Relaxed crystal structures

PdGeO4 (Cmmm), relaxed in r2SCAN:
{"group": "Cmmm", "cell": {"a": 6.332, "b": 6.324, "c": 2.996}, "sites": [["Ge", "2a", 0, 0, 0], ["Pd", "2c", 0.5, 0, 0.5], ["O", "4g", 0.2979, 0, 0], ["O", "4j", 0, 0.1858, 0.5]]}

PdGeO4 (P2/m), relaxed in r2SCAN:
{"group": "P2/m", "cell": {"a": 4.401, "b": 2.989, "c": 4.543, "beta": 90.06}, "sites": [["Ge", "1a", 0, 0, 0], ["Pd", "1h", 0.5, 0.5, 0.5], ["O", "2m", 0.2723, 0, 0.3218], ["O", "2n", 0.206, 0.5, 0.8333]]}

PdGeO4 (P21/c), relaxed in r2SCAN:
{"group": "P2_1/c", "cell": {"a": 5.338, "b": 4.522, "c": 5.329, "beta": 111.7}, "sites": [["Ge", "2a", 0, 0, 0], ["Pd", "2d", 0.5, 0, 0.5], ["O", "4e", 0.1362, 0.3122, 0.8371], ["O", "4e", 0.655, 0.3337, 0.3695]]}

PdGeO4 (I41md), relaxed in r2SCAN:
{"group": "I4_1md", "cell": {"a": 6.319, "c": 6.002}, "sites": [["Ge", "4a", 0, 0, 0], ["Pd", "4a", 0, 0, 0.5039], ["O", "8b", 0, 0.3053, 0.0149], ["O", "8b", 0, 0.3105, 0.4927]]}
